Relaxed structures from a DFT study of an adlayer of atomic Si on Mo(321)

They can include metastable forms and reference structures, such as a clean host or a free molecule. Learned potentials proposed many of the starting structures, and made any amorphous part.

A slab (Mo66Si24), relaxed in rev-vdW-DF2 with the first 30 atoms held:
90
Lattice="9.9571 0 0 -1.9914 11.1768 0 0 0 25" pbc="T T F"
Mo 0 0 6
Mo 7.966 1.863 6
Mo 5.974 3.726 6
Mo 3.983 5.588 6
Mo 1.991 7.451 6
Mo 0 9.314 6
Mo 2.987 0.532 6.841
Mo 0.996 2.395 6.841
Mo 8.961 4.258 6.841
Mo 6.97 6.121 6.841
Mo 4.978 7.983 6.841
Mo 2.987 9.846 6.841
Mo 5.974 1.065 7.683
Mo 3.983 2.927 7.683
Mo 1.991 4.79 7.683
Mo 0 6.653 7.683
Mo 7.966 8.516 7.683
Mo 5.974 10.379 7.683
Mo 8.961 1.597 8.525
Mo 6.97 3.46 8.525
Mo 4.978 5.322 8.525
Mo 2.987 7.185 8.525
Mo 0.996 9.048 8.525
Mo -0.996 10.911 8.525
Mo 3.983 0.266 9.366
Mo 1.991 2.129 9.366
Mo 0 3.992 9.366
Mo 7.966 5.854 9.366
Mo 5.974 7.717 9.366
Mo 3.983 9.58 9.366
Mo 6.971 0.801 10.194
Mo 4.979 2.663 10.193
Mo 2.988 4.526 10.193
Mo 0.996 6.389 10.193
Mo -0.995 8.252 10.194
Mo 6.971 10.114 10.193
Mo 0.03 1.326 11.052
Mo 7.996 3.189 11.052
Mo 6.005 5.052 11.052
Mo 4.013 6.915 11.052
Mo 2.022 8.778 11.052
Mo 0.03 10.64 11.052
Mo 3.01 1.835 11.881
Mo 1.018 3.698 11.881
Mo -0.973 5.561 11.881
Mo 6.992 7.424 11.881
Mo 5.001 9.287 11.881
Mo 3.01 11.149 11.881
Mo 7.993 0.507 12.694
Mo 6.002 2.369 12.696
Mo 4.01 4.232 12.694
Mo 2.019 6.095 12.695
Mo 0.028 7.958 12.695
Mo 7.993 9.821 12.695
Mo 1.043 1.028 13.612
Mo 9.01 2.891 13.613
Mo 7.018 4.754 13.612
Mo 5.026 6.617 13.612
Mo 3.035 8.479 13.612
Mo 1.044 10.343 13.613
Mo 4.045 1.593 14.373
Mo 2.054 3.455 14.374
Mo 0.063 5.319 14.373
Mo 8.029 7.182 14.374
Mo 6.036 9.044 14.373
Mo 4.047 10.908 14.375
Si 8.947 0.209 15.006
Si 6.957 2.073 15.007
Si 4.964 3.936 15.005
Si 2.973 5.798 15.006
Si 0.981 7.661 15.006
Si -1.01 9.525 15.006
Si 2.238 0.506 15.896
Si 0.248 2.367 15.897
Si 8.213 4.23 15.897
Si 6.223 6.094 15.896
Si 4.229 7.957 15.897
Si 2.241 9.818 15.896
Si 5.42 0.824 16.655
Si 3.429 2.683 16.656
Si 1.436 4.548 16.655
Si -0.555 6.406 16.656
Si 7.411 8.277 16.654
Si 5.418 10.13 16.658
Si 9.012 0.801 17.405
Si 7.02 2.666 17.41
Si 5.029 4.531 17.407
Si 3.038 6.389 17.406
Si 1.045 8.255 17.406
Si -0.947 10.119 17.408

A slab (Mo66Si24), relaxed in rev-vdW-DF2 with the first 30 atoms held:
90
Lattice="9.9571 0 0 -1.9914 11.1768 0 0 0 25" pbc="T T F"
Mo 0 0 6
Mo 7.966 1.863 6
Mo 5.974 3.726 6
Mo 3.983 5.588 6
Mo 1.991 7.451 6
Mo 0 9.314 6
Mo 2.987 0.532 6.841
Mo 0.996 2.395 6.841
Mo 8.961 4.258 6.841
Mo 6.97 6.121 6.841
Mo 4.978 7.983 6.841
Mo 2.987 9.846 6.841
Mo 5.974 1.065 7.683
Mo 3.983 2.927 7.683
Mo 1.991 4.79 7.683
Mo 0 6.653 7.683
Mo 7.966 8.516 7.683
Mo 5.974 10.379 7.683
Mo 8.961 1.597 8.525
Mo 6.97 3.46 8.525
Mo 4.978 5.322 8.525
Mo 2.987 7.185 8.525
Mo 0.996 9.048 8.525
Mo -0.996 10.911 8.525
Mo 3.983 0.266 9.366
Mo 1.991 2.129 9.366
Mo 0 3.992 9.366
Mo 7.966 5.854 9.366
Mo 5.974 7.717 9.366
Mo 3.983 9.58 9.366
Mo 6.965 0.803 10.194
Mo 4.968 2.66 10.201
Mo 2.982 4.528 10.194
Mo 0.985 6.386 10.201
Mo -1 8.254 10.194
Mo 6.959 10.112 10.201
Mo 0.037 1.318 11.033
Mo 7.982 3.196 11.038
Mo 6.011 5.044 11.033
Mo 3.999 6.922 11.038
Mo 2.028 8.769 11.033
Mo 0.017 10.648 11.038
Mo 3.004 1.853 11.907
Mo 1.05 3.7 11.898
Mo -0.979 5.578 11.908
Mo 7.025 7.425 11.898
Mo 4.996 9.304 11.907
Mo 3.042 11.151 11.898
Mo 7.991 0.499 12.696
Mo 5.992 2.365 12.719
Mo 4.008 4.225 12.696
Mo 2.009 6.09 12.72
Mo 0.025 7.95 12.696
Mo 7.983 9.816 12.72
Mo 9.06 2.925 13.444
Mo 5.077 6.651 13.444
Mo 1.094 10.376 13.444
Mo 0.994 1.03 13.694
Mo 6.968 4.755 13.693
Mo 2.985 8.481 13.693
Mo 3.952 1.469 14.447
Mo -0.031 5.195 14.447
Mo 5.943 8.921 14.447
Mo 2.075 3.547 14.507
Mo 8.049 7.272 14.508
Mo 4.066 10.998 14.506
Si 7.178 2.17 14.937
Si 3.196 5.896 14.937
Si -0.787 9.621 14.937
Si 8.925 0.137 14.957
Si 4.942 3.862 14.957
Si 0.959 7.588 14.957
Si -0.019 2.632 15.809
Si 5.953 6.357 15.808
Si 1.971 10.083 15.808
Si 2.028 0.925 16.033
Si 8.002 4.65 16.032
Si 4.019 8.377 16.033
Si 5.647 1.259 16.708
Si 1.665 4.986 16.708
Si 7.639 8.711 16.709
Si 3.864 2.835 16.763
Si -0.118 6.561 16.764
Si 5.855 10.286 16.763
Si 7.909 2.541 17.288
Si 3.926 6.268 17.289
Si -0.057 9.993 17.289
Si 1.6 2.817 17.724
Si 7.574 6.542 17.722
Si 3.591 10.267 17.724

A slab (Mo66Si24), relaxed in rev-vdW-DF2 with the first 30 atoms held:
90
Lattice="9.9571 0 0 -1.9914 11.1768 0 0 0 25" pbc="T T F"
Mo 0 0 6
Mo 7.966 1.863 6
Mo 5.974 3.726 6
Mo 3.983 5.588 6
Mo 1.991 7.451 6
Mo 0 9.314 6
Mo 2.987 0.532 6.841
Mo 0.996 2.395 6.841
Mo 8.961 4.258 6.841
Mo 6.97 6.121 6.841
Mo 4.978 7.983 6.841
Mo 2.987 9.846 6.841
Mo 5.974 1.065 7.683
Mo 3.983 2.927 7.683
Mo 1.991 4.79 7.683
Mo 0 6.653 7.683
Mo 7.966 8.516 7.683
Mo 5.974 10.379 7.683
Mo 8.961 1.597 8.525
Mo 6.97 3.46 8.525
Mo 4.978 5.322 8.525
Mo 2.987 7.185 8.525
Mo 0.996 9.048 8.525
Mo -0.996 10.911 8.525
Mo 3.983 0.266 9.366
Mo 1.991 2.129 9.366
Mo 0 3.992 9.366
Mo 7.966 5.854 9.366
Mo 5.974 7.717 9.366
Mo 3.983 9.58 9.366
Mo 6.962 0.801 10.199
Mo 4.973 2.67 10.215
Mo 2.983 4.522 10.222
Mo 1 6.386 10.209
Mo -0.992 8.244 10.2
Mo 6.963 10.116 10.184
Mo 0.03 1.313 11.007
Mo 7.99 3.188 11.017
Mo 5.988 5.042 11.04
Mo 2.024 8.758 11.049
Mo 0.042 10.615 11.029
Mo 3.998 6.897 11.053
Mo 3.019 1.855 11.906
Mo 1.025 3.725 11.896
Mo -0.968 5.584 11.898
Mo 6.973 7.447 11.874
Mo 4.996 9.296 11.909
Mo 3.002 11.171 11.9
Mo 7.965 0.512 12.691
Mo 5.967 2.377 12.718
Mo 0.019 7.939 12.729
Mo 7.935 9.802 12.66
Mo 3.994 4.212 12.792
Mo 1.979 6.072 12.775
Mo 1.076 0.996 13.442
Mo 9.015 2.904 13.452
Mo 7.051 4.752 13.507
Mo 5.042 6.633 13.531
Mo 1.072 10.334 13.532
Mo 3.075 8.474 13.573
Mo 7.882 7.255 14.396
Mo 3.954 11.001 14.41
Mo 1.874 3.442 14.496
Mo 3.921 1.604 14.643
Mo -0.114 5.347 14.583
Mo 5.846 9.137 14.672
Si 9.155 0.137 14.879
Si -0.894 9.513 14.868
Si 7.15 2.072 14.961
Si 5.235 3.863 14.991
Si 3.22 5.772 15.021
Si 1.198 7.61 14.999
Si 1.136 1.405 15.864
Si 9.308 3.168 15.951
Si 7.447 5.23 16.011
Si 5.717 6.873 15.98
Si 3.312 9.049 16.029
Si 0.907 10.793 16.078
Si -0.474 7.129 16.605
Si 5.455 10.95 16.636
Si 1.739 4.997 16.675
Si 7.759 8.823 16.706
Si 5.118 0.515 16.815
Si 2.738 2.838 16.989
Si 5.103 2.878 17.123
Si 9.232 1.295 17.521
Si 5.354 8.677 17.532
Si -0.652 4.964 17.634
Si 1.995 9.882 17.996
Si 1.693 0.731 18.08
